Relaxed structures from a DFT study of B substituting for Si at the coincidence interface of B20 CoSi(001) with Ta-terminated WC-type TaN(0001)

They can include metastable forms and reference structures, such as a clean host or a free molecule. Learned potentials proposed many of the starting structures, and made any amorphous part.

A periodic cell (BCo80N63Si79Ta84), relaxed in r2SCAN with the first 74 atoms held:
307
Lattice="8.7644 0 0 -4.3822 17.5288 0 -0.3116 -1.0505 22.454" pbc="T T T"
Co 3.882 3.992 0.503
Co -0.502 4.121 0.508
Co 3.947 8.681 0.545
Co -0.561 8.758 0.528
Si 7.466 1.862 0.631
Si 3.067 6.29 0.577
Si -1.336 6.476 0.585
Si 2.982 1.716 0.663
Si 3.086 10.933 0.671
Si -1.466 11.014 0.71
Co -0.606 13.179 0.732
Co -0.593 17.106 0.742
Co 4.016 17.264 0.721
Co 4.055 13.082 0.756
Si 3.081 15.164 0.82
Si 1.692 13.062 0.906
Si -1.637 15.138 0.925
Si 1.684 17.248 0.906
Si 1.688 8.6 0.998
Si 1.69 4.043 1.128
Si 6.053 4.155 1.085
Co 0.833 6.434 1.306
Co 5.19 6.435 1.349
Si 6.054 8.641 1.275
Co 0.816 10.894 1.315
Co 5.2 1.917 1.366
Co 0.803 1.946 1.489
Co 0.853 15.151 1.524
Si -2.711 17.23 1.525
Co 5.17 10.843 1.577
Si -2.705 12.961 1.594
Co -3.662 15.147 1.78
N -0.018 4.941 19.437
N -0.019 -0.039 19.543
N 2.909 -0.026 19.532
N 5.828 0.007 19.532
N 7.292 2.448 19.5
N 1.429 2.474 19.473
N 4.379 2.505 19.486
N 2.913 4.954 19.464
N 5.825 4.983 19.461
N -1.473 7.415 19.494
N 1.437 7.44 19.463
N 4.38 7.473 19.518
N 0.001 9.927 19.483
N 2.921 9.933 19.542
N -2.922 9.959 19.544
N -1.463 12.439 19.6
N 1.44 12.474 19.552
N 4.381 12.469 19.633
N -2.93 14.991 19.624
N 0.008 15.025 19.561
N 2.909 14.967 19.618
Ta -1.467 4.138 20.834
Ta 2.89 1.722 20.862
Ta 2.886 6.648 20.875
Ta -1.422 9.074 20.869
Ta 4.372 -0.806 21.004
Ta 7.263 -0.847 20.96
Ta 0.023 1.628 21.005
Ta 5.803 1.726 21.044
Ta 1.437 4.118 21.017
Ta 4.364 4.226 20.956
Ta 0.008 6.552 20.969
Ta 5.821 6.644 21.05
Ta 1.441 9.048 21.025
Ta 4.381 9.159 21.033
Ta 0.008 11.543 21.02
Ta 2.894 11.606 20.99
Ta -1.439 14.159 20.99
Ta 1.46 -0.855 21.132
Ta 1.414 14.095 21.057
Ta -2.907 11.592 21.153
Ta 4.412 14.145 21.185
Co -1.408 5.436 2.623
Co 2.986 5.401 2.65
Co 7.337 0.998 2.735
Si 3.883 3.241 2.732
Si -0.537 3.281 2.741
Si -0.502 7.722 2.718
Si 3.854 7.704 2.723
Co 2.944 9.839 2.708
Co -1.392 9.888 2.749
Co 3.017 1.013 2.821
Si -0.471 12.103 2.871
Si 3.822 12.081 2.915
Co 2.936 14.163 2.886
Si -0.487 16.393 2.946
Co -1.389 14.21 2.983
Si 3.795 16.441 2.968
Si 0.84 5.487 3.468
Si 5.236 5.483 3.487
Si 0.835 9.893 3.534
Si 0.825 1.083 3.639
Si 5.24 1.059 3.583
Co 1.733 3.226 3.604
Co 6.108 3.221 3.594
Co 1.721 7.643 3.589
Co 6.11 7.633 3.594
Si 5.225 9.874 3.629
Si 0.846 14.226 3.712
Co -2.655 12.007 3.789
Co 1.706 12.001 3.784
Si -3.558 14.236 3.825
Co -2.659 16.373 3.831
Co 1.71 16.354 3.808
Co 3.929 4.172 4.837
Co -0.492 4.183 4.854
Si -1.363 6.308 4.918
Si 3.046 6.314 4.875
Co 3.913 8.538 4.901
Co -0.489 8.557 4.889
Co 3.922 -0.216 5.042
Co 8.281 -0.213 5.045
Si 3.032 1.921 4.977
Si 7.407 1.926 4.974
Si 3.027 10.67 5.038
Si -1.338 10.682 5.053
Co -0.475 12.916 5.086
Co 3.892 12.907 5.083
Si -1.346 15.069 5.164
Si 3.019 15.059 5.151
Si 1.644 4.137 5.689
Si 6.046 4.117 5.744
Si 1.649 8.5 5.746
Co 0.775 1.988 5.83
Co 5.197 1.96 5.822
Co 5.184 6.332 5.829
Co 0.761 6.366 5.753
Si 6.056 8.476 5.788
Si 1.641 -0.254 5.907
Co 0.776 10.723 5.913
Co 5.164 10.729 5.923
Si 1.661 12.859 5.94
Si 1.665 17.249 5.905
Si -2.718 12.865 5.954
Co -3.608 15.126 6.026
Co 0.79 15.108 6.005
Si 3.886 3.321 7.028
Co 2.967 5.442 6.967
Co 2.972 1.084 7.134
Co 7.373 1.074 7.138
Co -1.477 5.432 7.084
Si 3.865 7.648 7.122
Co 2.958 9.78 7.145
Si -0.535 3.32 7.166
Si -0.566 7.636 7.185
Co -1.416 9.772 7.175
Si -0.532 12.029 7.33
Si 3.849 12.027 7.34
Co -1.424 14.197 7.298
Co 2.966 14.188 7.286
Si -0.526 16.456 7.297
Si 3.852 16.471 7.375
B 5.294 5.525 7.791
Co 1.718 3.307 7.9
Si 0.791 5.473 7.873
Co 1.659 7.612 7.936
Si 0.791 1.186 8.032
Si 5.25 1.159 7.995
Co 6.153 3.23 7.985
Co 6.088 7.49 8.031
Si 0.806 9.813 8.026
Si 5.247 9.836 8.023
Si 0.84 14.252 8.14
Co 1.703 11.948 8.157
Co -2.657 11.975 8.195
Si -3.571 14.275 8.155
Co 1.742 16.414 8.186
Co -2.68 16.468 8.159
Co 4.049 4.314 8.969
Si 3.045 6.328 9.186
Co 3.922 8.532 9.243
Co 3.911 -0.082 9.349
Si 3.049 2.068 9.301
Co -0.503 4.237 9.347
Co -0.5 8.498 9.407
Co -0.497 12.967 9.487
Co 3.867 12.956 9.514
Co 8.263 -0.047 9.562
Si 3.023 10.612 9.632
Si -1.365 15.201 9.617
Si -1.35 10.7 9.746
Si -1.359 6.341 9.823
Si 3.001 15.125 9.838
Si 7.397 2.133 9.907
Si 2.038 4.275 9.937
Si 6.021 4.339 9.956
Co 5.065 2.227 10.124
Co 0.941 2.283 10.149
Co 0.943 6.244 10.071
Co 5.03 6.354 10.073
Si 1.793 8.345 10.079
Si 5.998 8.418 10.14
Si 5.995 -0.04 10.207
Si 1.748 0.078 10.172
Si 1.631 12.802 10.247
Si -2.734 12.987 10.248
Co 0.838 10.517 10.289
Co 5.2 10.654 10.289
Co 0.75 15.207 10.312
Co -3.527 15.281 10.33
Ta 4.35 4.156 12.093
Ta 2.897 6.632 12.121
Ta 2.909 1.596 12.153
Ta 7.317 4.05 12.213
Ta 4.329 9.144 12.227
Ta -1.446 9.248 12.224
Ta -1.453 14.172 12.246
Ta -0.015 1.522 12.266
Ta 5.851 1.59 12.323
Ta 1.404 4.139 12.287
Ta 5.873 6.65 12.272
Ta -0.04 6.665 12.263
Ta 2.928 11.64 12.252
Ta 0.003 11.752 12.309
Ta 4.359 14.079 12.329
Ta 2.933 16.57 12.277
Ta -0.009 16.68 12.279
Ta 1.459 9.23 12.391
Ta -2.938 11.663 12.44
Ta 1.484 14.175 12.416
Ta -2.963 16.595 12.434
N 2.911 4.973 13.649
N 1.447 2.423 13.69
N 7.307 2.445 13.742
N 4.364 2.457 13.666
N 5.829 4.948 13.658
N -0.035 4.992 13.718
N -1.472 7.516 13.727
N 1.447 7.476 13.712
N 4.377 7.475 13.697
N -0.011 -0.09 13.819
N 2.909 -0.052 13.763
N 5.831 -0.082 13.768
N -0.02 10.022 13.771
N 2.929 9.987 13.775
N 5.83 9.966 13.762
N -1.464 12.505 13.815
N 1.453 12.472 13.808
N 4.383 12.462 13.848
N -2.929 14.934 13.809
N -0.012 14.992 13.782
N 2.934 14.958 13.837
Ta 2.911 1.624 15.139
Ta 1.446 4.127 15.132
Ta 4.368 4.128 15.098
Ta 7.289 4.126 15.133
Ta -0.014 6.644 15.149
Ta 2.912 6.635 15.115
Ta 5.829 6.636 15.143
Ta -0.011 1.616 15.179
Ta 5.829 1.618 15.175
Ta -1.471 9.145 15.176
Ta 1.452 9.141 15.2
Ta 4.375 9.136 15.181
Ta 2.916 11.643 15.228
Ta -0.008 11.652 15.227
Ta -1.465 14.147 15.234
Ta -2.927 16.638 15.246
Ta -0.01 16.649 15.206
Ta 2.912 16.641 15.223
Ta -2.926 11.643 15.26
Ta 1.454 14.143 15.256
Ta 4.378 14.136 15.264
N 2.912 -0.044 16.648
N 1.449 2.461 16.599
N 4.369 2.466 16.59
N 7.291 2.454 16.608
N -0.01 4.96 16.583
N 2.91 4.962 16.568
N 5.825 4.963 16.576
N -1.476 7.462 16.603
N 1.452 7.462 16.6
N 4.372 7.465 16.601
N -0.007 9.971 16.642
N -0.01 -0.051 16.666
N 5.832 -0.044 16.652
N 2.919 9.97 16.652
N 5.831 9.967 16.657
N -1.469 12.479 16.695
N 1.456 12.474 16.686
N 4.376 12.474 16.71
N -2.929 14.973 16.708
N -0.01 14.983 16.684
N 2.919 14.974 16.702
Ta 2.909 1.633 18.043
Ta -1.478 4.128 18.018
Ta 1.448 4.13 18.039
Ta 4.369 4.138 18.027
Ta -0.012 6.622 18.041
Ta 2.912 6.627 18.027
Ta -0.015 1.624 18.074
Ta 5.828 1.634 18.076
Ta 5.827 6.631 18.057
Ta -1.472 9.124 18.063
Ta 1.456 9.128 18.083
Ta 4.376 9.133 18.096
Ta -0.006 11.635 18.118
Ta 2.917 11.635 18.129
Ta -1.466 14.145 18.147
Ta 1.453 14.147 18.145
Ta -2.933 16.651 18.144
Ta -0.01 16.664 18.108
Ta 2.91 16.651 18.117
Ta -2.929 11.638 18.162
Ta 4.376 14.142 18.186

A periodic cell (BCo80N63Si79Ta84), relaxed in r2SCAN with the first 74 atoms held:
307
Lattice="8.7644 0 0 -4.3822 17.5288 0 -0.3116 -1.0505 22.454" pbc="T T T"
Co 3.882 3.992 0.503
Co -0.502 4.121 0.508
Co 3.947 8.681 0.545
Co -0.561 8.758 0.528
Si 7.466 1.862 0.631
Si 3.067 6.29 0.577
Si -1.336 6.476 0.585
Si 2.982 1.716 0.663
Si 3.086 10.933 0.671
Si -1.466 11.014 0.71
Co -0.606 13.179 0.732
Co -0.593 17.106 0.742
Co 4.016 17.264 0.721
Co 4.055 13.082 0.756
Si 3.081 15.164 0.82
Si 1.692 13.062 0.906
Si -1.637 15.138 0.925
Si 1.684 17.248 0.906
Si 1.688 8.6 0.998
Si 1.69 4.043 1.128
Si 6.053 4.155 1.085
Co 0.833 6.434 1.306
Co 5.19 6.435 1.349
Si 6.054 8.641 1.275
Co 0.816 10.894 1.315
Co 5.2 1.917 1.366
Co 0.803 1.946 1.489
Co 0.853 15.151 1.524
Si -2.711 17.23 1.525
Co 5.17 10.843 1.577
Si -2.705 12.961 1.594
Co -3.662 15.147 1.78
N -0.018 4.941 19.437
N -0.019 -0.039 19.543
N 2.909 -0.026 19.532
N 5.828 0.007 19.532
N 7.292 2.448 19.5
N 1.429 2.474 19.473
N 4.379 2.505 19.486
N 2.913 4.954 19.464
N 5.825 4.983 19.461
N -1.473 7.415 19.494
N 1.437 7.44 19.463
N 4.38 7.473 19.518
N 0.001 9.927 19.483
N 2.921 9.933 19.542
N -2.922 9.959 19.544
N -1.463 12.439 19.6
N 1.44 12.474 19.552
N 4.381 12.469 19.633
N -2.93 14.991 19.624
N 0.008 15.025 19.561
N 2.909 14.967 19.618
Ta -1.467 4.138 20.834
Ta 2.89 1.722 20.862
Ta 2.886 6.648 20.875
Ta -1.422 9.074 20.869
Ta 4.372 -0.806 21.004
Ta 7.263 -0.847 20.96
Ta 0.023 1.628 21.005
Ta 5.803 1.726 21.044
Ta 1.437 4.118 21.017
Ta 4.364 4.226 20.956
Ta 0.008 6.552 20.969
Ta 5.821 6.644 21.05
Ta 1.441 9.048 21.025
Ta 4.381 9.159 21.033
Ta 0.008 11.543 21.02
Ta 2.894 11.606 20.99
Ta -1.439 14.159 20.99
Ta 1.46 -0.855 21.132
Ta 1.414 14.095 21.057
Ta -2.907 11.592 21.153
Ta 4.412 14.145 21.185
Co -1.408 5.437 2.614
Co 2.985 5.399 2.645
Co 7.335 0.996 2.734
Si 3.879 3.241 2.732
Si -0.539 3.276 2.731
Si -0.498 7.733 2.708
Si 3.849 7.709 2.717
Co 2.939 9.846 2.705
Co -1.393 9.896 2.746
Co 3.017 1.013 2.823
Si -0.471 12.109 2.87
Si 3.819 12.086 2.914
Co 2.934 14.167 2.886
Si -0.488 16.395 2.948
Co -1.391 14.214 2.983
Si 3.794 16.441 2.97
Si 0.842 5.487 3.456
Si 5.231 5.484 3.473
Si 0.834 9.904 3.532
Si 0.825 1.083 3.64
Si 5.238 1.059 3.585
Co 1.732 3.222 3.603
Co 6.104 3.216 3.577
Co 1.716 7.652 3.578
Co 6.111 7.657 3.57
Si 5.221 9.887 3.627
Si 0.844 14.232 3.714
Co -2.658 12.016 3.788
Co 1.703 12.01 3.785
Si -3.561 14.241 3.827
Co -2.661 16.376 3.832
Co 1.708 16.358 3.812
Co -0.478 4.173 4.828
Co 3.92 4.169 4.839
Si -1.347 6.323 4.862
Si 3.024 6.314 4.865
Co -0.486 8.57 4.877
Co 3.893 8.557 4.882
Co 3.921 -0.212 5.046
Co 8.278 -0.211 5.047
Si 3.032 1.924 4.982
Si 7.406 1.925 4.972
Si -1.339 10.695 5.047
Si 3.019 10.681 5.041
Co -0.476 12.925 5.086
Co 3.886 12.915 5.084
Si -1.348 15.075 5.167
Si 3.016 15.063 5.155
Si 1.642 4.136 5.692
Si 6.053 4.116 5.695
Co 0.766 6.373 5.731
Co 5.17 6.378 5.724
Si 1.642 8.51 5.743
Co 0.774 1.986 5.833
Co 5.196 1.975 5.831
Si 6.051 8.512 5.757
Si 1.64 -0.252 5.91
Si 6.045 -0.271 5.91
Co 0.77 10.733 5.913
Co 5.158 10.745 5.921
Si 1.657 12.866 5.944
Si -2.722 12.873 5.955
Co -3.611 15.13 6.029
Co 0.788 15.114 6.009
Co -1.402 5.43 6.964
Co 2.96 5.446 6.982
Co 2.972 1.086 7.144
Co 7.368 1.081 7.147
Si 3.868 3.315 7.051
Si 3.849 7.68 7.102
Si -0.531 3.32 7.171
Si -0.572 7.633 7.184
Co -1.415 9.793 7.163
Co 2.945 9.793 7.15
Si -0.537 12.035 7.333
Si 3.842 12.031 7.345
Co -1.426 14.201 7.301
Co 2.962 14.192 7.292
Si -0.526 16.46 7.303
Si 3.848 16.474 7.377
Si 5.287 5.536 7.837
Co 1.697 3.304 7.908
Si 0.756 5.48 7.873
Co 1.655 7.603 7.936
Si 0.789 1.181 8.037
Si 5.251 1.173 8.007
Co 6.16 3.264 8.006
Co 6.072 7.625 7.958
Si 0.8 9.819 8.028
Si 5.233 9.847 8.031
Si 0.836 14.255 8.145
Co 1.698 11.948 8.165
Co -2.665 11.982 8.197
Si -3.575 14.276 8.16
Co 1.739 16.419 8.191
Co -2.682 16.467 8.161
Co 3.983 4.245 9.069
Si 3.001 6.32 9.226
Si 3.041 2.061 9.322
Co 3.903 8.53 9.261
Co 3.913 -0.078 9.354
Co -0.524 4.261 9.409
Co -0.502 8.508 9.357
Co -0.499 12.967 9.49
Co 3.862 12.952 9.521
Co 8.257 -0.05 9.561
Si -1.367 15.201 9.621
Si 3.015 10.595 9.654
Si -1.356 10.688 9.732
Si 2.999 15.123 9.841
Si 7.394 2.133 9.903
Si 1.969 4.267 9.945
Si 6.037 4.391 10.006
Co 5.077 2.233 10.142
Co 0.84 6.215 10.073
Co 5.018 6.372 10.073
Si 1.738 8.316 10.082
Si 6.06 8.347 10.114
Si 5.996 -0.036 10.214
Si 1.746 0.069 10.176
Co 0.93 2.265 10.156
Co 0.825 10.514 10.3
Co 5.204 10.643 10.294
Si 1.628 12.799 10.251
Si -2.737 12.981 10.25
Co 0.749 15.209 10.316
Co -3.529 15.281 10.333
B -1.281 5.919 10.451
Ta 4.336 4.145 12.101
Ta 2.892 6.637 12.116
Ta 2.903 1.588 12.163
Ta 7.316 4.03 12.238
Ta 4.347 9.13 12.217
Ta -1.438 9.253 12.214
Ta -1.453 14.169 12.248
Ta -0.019 1.516 12.277
Ta 5.847 1.583 12.336
Ta 1.401 4.128 12.303
Ta 5.895 6.619 12.268
Ta -0.032 6.669 12.285
Ta 2.934 11.637 12.254
Ta 0.005 11.752 12.311
Ta 4.36 14.076 12.332
Ta 2.933 16.566 12.28
Ta -0.01 16.677 12.283
Ta 1.47 9.232 12.391
Ta -2.932 11.657 12.44
Ta 1.486 14.174 12.419
Ta -2.963 16.59 12.44
N 1.445 2.416 13.702
N 4.362 2.451 13.677
N 5.83 4.939 13.666
N -0.037 4.987 13.727
N 2.909 4.968 13.655
N -1.47 7.507 13.725
N 1.458 7.479 13.723
N 4.383 7.469 13.691
N -0.011 -0.095 13.826
N 2.907 -0.057 13.769
N 5.83 -0.088 13.774
N 7.304 2.43 13.76
N -0.014 10.018 13.771
N 2.939 9.985 13.774
N 5.837 9.96 13.759
N -1.461 12.503 13.817
N 1.456 12.469 13.81
N 4.387 12.458 13.848
N -2.928 14.93 13.813
N -0.012 14.988 13.785
N 2.936 14.954 13.84
Ta 2.91 1.62 15.146
Ta 1.446 4.124 15.14
Ta 4.367 4.123 15.104
Ta 7.289 4.12 15.143
Ta 2.916 6.633 15.116
Ta 5.831 6.632 15.143
Ta -0.011 1.611 15.187
Ta 5.828 1.613 15.183
Ta -0.01 6.642 15.157
Ta -1.467 9.142 15.174
Ta 1.457 9.139 15.201
Ta 4.38 9.132 15.177
Ta -0.005 11.649 15.228
Ta 2.92 11.64 15.228
Ta -1.464 14.143 15.236
Ta -2.927 16.633 15.25
Ta -0.011 16.644 15.21
Ta 2.912 16.636 15.227
Ta -2.923 11.639 15.26
Ta 1.456 14.139 15.258
Ta 4.379 14.132 15.266
N 1.449 2.458 16.604
N 4.369 2.463 16.596
N 7.291 2.45 16.614
N -0.009 4.958 16.588
N 2.911 4.96 16.571
N 5.825 4.962 16.579
N -1.475 7.461 16.604
N 1.455 7.461 16.602
N 4.374 7.463 16.6
N -0.005 9.969 16.643
N -0.01 -0.055 16.67
N 2.912 -0.047 16.652
N 5.832 -0.048 16.656
N 2.922 9.967 16.652
N 5.833 9.964 16.655
N -1.468 12.476 16.696
N 1.458 12.471 16.686
N 4.378 12.471 16.71
N -2.929 14.969 16.71
N -0.01 14.979 16.686
N 2.92 14.971 16.704
Ta 2.909 1.631 18.046
Ta -1.478 4.127 18.021
Ta 1.448 4.13 18.042
Ta 4.37 4.137 18.03
Ta -0.012 6.621 18.042
Ta 2.913 6.626 18.028
Ta -0.015 1.622 18.077
Ta 5.828 1.632 18.079
Ta 5.828 6.63 18.058
Ta -1.471 9.123 18.063
Ta 1.457 9.127 18.084
Ta 4.378 9.132 18.096
Ta -0.005 11.633 18.118
Ta 2.919 11.633 18.129
Ta -1.465 14.143 18.148
Ta 1.454 14.145 18.145
Ta -2.933 16.649 18.146
Ta 2.91 16.649 18.119
Ta -0.01 16.662 18.11
Ta -2.928 11.636 18.162
Ta 4.377 14.14 18.187

A slab (BCo80N63Si79Ta84, net moment 1 μB), relaxed in r2SCAN with the first 74 atoms held:
307
Lattice="8.7644 0 0 -4.3822 17.5288 0 0 0 33.45" pbc="T T F"
N 7.292 2.448 13.733
N 1.429 2.474 13.706
N 4.379 2.505 13.719
N -0.018 4.941 13.67
N 2.913 4.954 13.697
N 5.825 4.983 13.695
N -1.473 7.415 13.727
N 1.437 7.44 13.696
N 0.001 9.927 13.716
N 5.828 0.007 13.765
N 4.38 7.473 13.751
N 2.921 9.933 13.775
N 5.842 9.959 13.778
N -1.463 12.439 13.833
N 1.44 12.474 13.785
N 0.008 15.025 13.794
N -1.473 17.503 13.765
N 4.363 17.49 13.776
N 4.381 12.469 13.867
N -2.93 14.991 13.857
N 2.909 14.967 13.851
Ta 2.89 1.722 15.095
Ta 7.297 4.138 15.067
Ta 2.886 6.648 15.109
Ta -1.422 9.074 15.103
Ta 0.023 1.628 15.238
Ta 1.437 4.118 15.25
Ta 4.364 4.226 15.189
Ta 0.008 6.552 15.202
Ta 2.894 11.606 15.223
Ta -1.439 14.159 15.224
Ta -0.01 16.723 15.237
Ta 2.881 16.682 15.194
Ta 5.803 1.726 15.277
Ta 5.821 6.644 15.283
Ta 1.441 9.048 15.258
Ta 4.381 9.159 15.267
Ta 0.008 11.543 15.253
Ta 1.414 14.095 15.29
Ta 5.857 11.592 15.386
Ta 4.412 14.145 15.418
Ta -2.922 16.674 15.365
Co 3.571 2.941 17.19
Co 7.95 3.071 17.195
Co 3.635 7.631 17.232
Co -0.873 7.708 17.216
Si 7.155 0.812 17.318
Si 2.756 5.24 17.264
Si 7.116 5.425 17.272
Si 2.671 0.666 17.35
Si 2.774 9.882 17.358
Si -1.777 9.964 17.398
Co 3.743 12.031 17.443
Co -0.918 12.128 17.419
Co -0.904 16.055 17.429
Co 3.705 16.214 17.409
Si 2.769 14.113 17.507
Si 1.381 12.011 17.594
Si -1.949 14.087 17.613
Si 1.373 16.198 17.593
Si 1.377 7.549 17.685
Si 1.378 2.992 17.815
Si 5.741 3.105 17.772
Co 0.522 5.383 17.993
Co 4.878 5.384 18.036
Si 5.742 7.591 17.963
Co 0.504 9.844 18.002
Co 4.888 0.867 18.053
Co 0.491 0.895 18.177
Co 0.541 14.1 18.211
Si -3.023 16.18 18.212
Co 4.858 9.792 18.264
Si 5.747 11.91 18.281
Co 4.791 14.097 18.467
B 2.912 3.267 5.155
Ta -0.044 1.58 6.518
Ta 2.911 1.551 6.502
Ta 5.866 1.58 6.517
Ta 1.412 4.147 6.475
Ta 4.41 4.147 6.476
Ta 7.293 4.131 6.503
Ta -0.016 6.652 6.506
Ta 2.911 6.687 6.5
Ta 5.838 6.652 6.508
Ta -1.471 9.164 6.521
Ta 1.455 9.164 6.532
Ta 4.37 9.164 6.536
Ta -0.007 11.655 6.557
Ta 2.913 11.654 6.562
Ta 5.831 11.655 6.564
Ta -1.471 14.133 6.572
Ta 1.452 14.135 6.564
Ta 4.374 14.134 6.571
Ta -2.932 16.613 6.558
Ta -0.01 16.614 6.554
Ta 2.912 16.62 6.557
N 2.911 4.971 7.945
N 1.445 2.445 7.957
N 4.375 2.446 7.957
N 7.293 2.439 7.976
N -0.034 4.977 7.965
N 5.855 4.978 7.967
N -1.471 7.481 7.981
N 1.451 7.485 7.979
N 4.372 7.486 7.983
N -0.01 9.983 8.011
N 2.914 9.987 8.018
N 5.833 9.985 8.016
N -1.471 12.477 8.042
N 1.453 12.477 8.039
N 4.375 12.478 8.046
N -2.933 14.966 8.045
N -0.009 14.966 8.04
N 2.914 14.965 8.042
N -1.473 17.438 8.015
N 1.455 17.462 8.012
N 4.369 17.461 8.014
Ta -0.008 1.617 9.409
Ta 2.91 1.619 9.398
Ta 5.829 1.618 9.408
Ta 1.451 4.127 9.376
Ta 4.37 4.128 9.376
Ta 7.293 4.125 9.387
Ta -0.009 6.639 9.391
Ta 2.912 6.636 9.389
Ta 5.831 6.64 9.396
Ta -1.47 9.144 9.416
Ta 1.452 9.145 9.42
Ta 4.373 9.146 9.428
Ta -0.009 16.641 9.445
Ta -0.009 11.645 9.45
Ta 2.914 11.646 9.458
Ta 5.834 11.646 9.462
Ta -1.471 14.141 9.469
Ta 1.452 14.142 9.463
Ta 4.374 14.141 9.476
Ta -2.933 16.639 9.453
Ta 2.912 16.639 9.45
N 7.291 2.448 10.846
N 1.447 2.459 10.84
N 4.372 2.46 10.841
N -0.007 4.959 10.825
N 2.908 4.959 10.825
N 5.828 4.966 10.828
N -1.473 7.462 10.845
N 1.45 7.469 10.844
N 4.375 7.471 10.854
N -0.005 9.971 10.876
N 2.915 9.972 10.888
N 5.831 9.978 10.89
N -1.473 12.474 10.922
N 1.454 12.477 10.912
N 4.378 12.478 10.933
N -2.934 14.976 10.932
N -0.009 14.978 10.915
N 2.916 14.971 10.925
N -1.475 17.476 10.883
N 1.45 17.483 10.885
N 4.374 17.476 10.892
Ta -0.015 1.62 12.309
Ta 2.909 1.628 12.283
Ta 5.829 1.631 12.314
Ta 1.448 4.129 12.279
Ta 4.37 4.136 12.275
Ta 7.288 4.126 12.259
Ta -0.012 6.623 12.279
Ta 2.912 6.63 12.273
Ta 5.829 6.634 12.301
Ta -1.472 9.127 12.298
Ta 1.456 9.13 12.317
Ta 4.377 9.137 12.334
Ta -0.007 11.636 12.347
Ta 2.911 16.649 12.347
Ta -0.01 16.66 12.342
Ta 2.917 11.637 12.359
Ta 5.835 11.64 12.389
Ta -1.467 14.144 12.377
Ta 1.453 14.146 12.372
Ta 4.375 14.142 12.413
Ta -2.934 16.649 12.372
Co 2.652 4.355 19.349
Co 7.028 4.38 19.321
Si 3.551 2.198 19.439
Si 7.911 2.228 19.436
Si 3.534 6.637 19.418
Si -0.825 6.655 19.401
Co -1.704 8.825 19.431
Co 2.613 8.777 19.384
Co 2.619 17.49 19.428
Si -0.797 11.048 19.536
Co -1.686 17.504 19.517
Si 3.516 11.029 19.579
Co 2.608 13.116 19.56
Si -0.811 15.352 19.623
Si 3.488 15.408 19.642
Co -1.705 13.162 19.661
Si 0.515 4.418 20.179
Si 4.902 4.429 20.194
Si 0.512 8.821 20.217
Si 0.51 0.046 20.334
Si 4.908 0.028 20.291
Co 1.407 2.174 20.333
Co 5.783 2.168 20.297
Co 1.398 6.55 20.296
Co 5.795 6.569 20.285
Si 4.909 8.809 20.309
Co 1.4 10.924 20.433
Si 0.522 13.182 20.377
Co 5.798 10.946 20.451
Si 4.899 13.183 20.493
Co -2.975 15.337 20.507
Co 1.393 15.307 20.481
Co 3.604 3.117 21.577
Co 7.969 3.122 21.572
Si 2.709 5.238 21.626
Si 7.099 5.248 21.614
Co -0.772 7.481 21.581
Co 3.588 7.474 21.589
Si 2.715 0.884 21.706
Si 7.077 0.886 21.691
Si -1.644 9.618 21.701
Si 2.714 9.597 21.709
Co -0.769 11.857 21.728
Co 3.564 11.852 21.726
Co -0.774 16.27 21.727
Co 3.573 16.288 21.72
Si -1.658 14.02 21.819
Si 2.706 14.009 21.798
Si 1.335 3.059 22.47
Si 5.721 3.061 22.455
Co 0.464 5.286 22.513
Co 4.848 5.296 22.504
Si 1.35 7.421 22.464
Si 5.735 7.418 22.463
Co 0.455 0.922 22.572
Co 4.852 0.927 22.568
Co 0.473 9.663 22.572
Co 4.857 9.659 22.582
Si 1.346 11.802 22.581
Si 5.734 11.803 22.587
Si -3.051 16.216 22.58
Si 1.336 16.216 22.577
Co 0.479 14.057 22.666
Co 4.844 14.052 22.662
Co 2.655 4.364 23.782
Co 7.034 4.369 23.766
Co -1.718 8.72 23.815
Co 2.652 8.728 23.837
Co 2.663 0 23.861
Co 7.036 0.002 23.866
Si 7.925 2.25 23.895
Si 3.542 2.255 23.902
Si -0.826 6.587 23.878
Si 3.551 6.598 23.877
Co -1.725 13.123 23.923
Co 2.643 13.123 23.918
Si -0.827 10.971 23.959
Si 3.546 10.964 23.964
Si -0.842 15.379 23.975
Si 3.538 15.38 23.977
Si 0.517 0.05 24.721
Co 1.404 2.198 24.743
Co 5.781 2.212 24.696
Si 4.914 4.426 24.682
Co 1.409 6.571 24.702
Co 5.804 6.573 24.703
Si 0.537 8.798 24.722
Si 4.931 8.798 24.721
Si 4.904 0.069 24.75
Si 0.577 4.383 24.75
Co 5.806 10.936 24.768
Co 1.41 10.952 24.784
Si 0.527 13.187 24.802
Si 4.909 13.179 24.79
Co 1.415 15.346 24.79
Co -2.977 15.354 24.788
Co 7.889 3.138 25.952
Co 3.561 3.183 26.012
Co -0.813 7.495 25.99
Co 3.574 7.517 25.982
Co -0.832 11.875 26.066
Co 3.551 11.878 26.062
Co -0.835 16.287 26.056
Co 3.541 16.302 26.06
Si 2.697 0.916 26.216
Si 2.71 5.332 26.215
Si 7.065 5.256 26.234
Si 7.045 0.94 26.28
Si -1.696 9.632 26.303
Si 2.687 9.641 26.296
Si -1.705 14.039 26.333
Si 2.671 14.039 26.342
Co 0.487 1.004 26.803
Co 0.506 5.337 26.845
Co 4.884 5.343 26.816
Co 4.865 0.98 26.864
Si 5.705 3.148 26.879
Si 1.344 7.511 26.887
Si 5.712 7.494 26.887
Co 0.494 9.697 26.864
Co 4.882 9.69 26.872
Si 1.319 11.889 26.942
Si 5.689 11.873 26.941
Co 0.484 14.104 26.914
Co 4.867 14.102 26.901
Si -3.076 16.286 26.925
Si 1.304 16.293 26.94
